Relaxed structures: LaScO3/La0.5Bi0.5ScO3 on LaScO3(001)

Each layer is strained to the substrate's lattice, and an alloy is one ordered cell. In a superlattice, the layers' middles were held while the interfaces relaxed.

Bulk La0.5Bi0.5ScO3, strained in its (001) plane, started from a⁻a⁻c⁻ tilts (La0.5Bi0.5ScO3), relaxed in r2SCAN:
{"group": "P2/c", "cell": {"a": 5.733, "b": 5.733, "c": 8.073, "beta": 90.78}, "sites": [["Bi", "2f", 0.5, 0.0143, 0.25], ["La", "2e", 0, 0.4943, 0.25], ["O", "2e", 0, 0.0782, 0.25], ["O", "2f", 0.5, 0.4102, 0.25], ["O", "4g", 0.1892, 0.313, 0.5331], ["O", "4g", 0.3085, 0.1916, 0.9596], ["Sc", "2a", 0, 0, 0], ["Sc", "2b", 0.5, 0.5, 0]]}
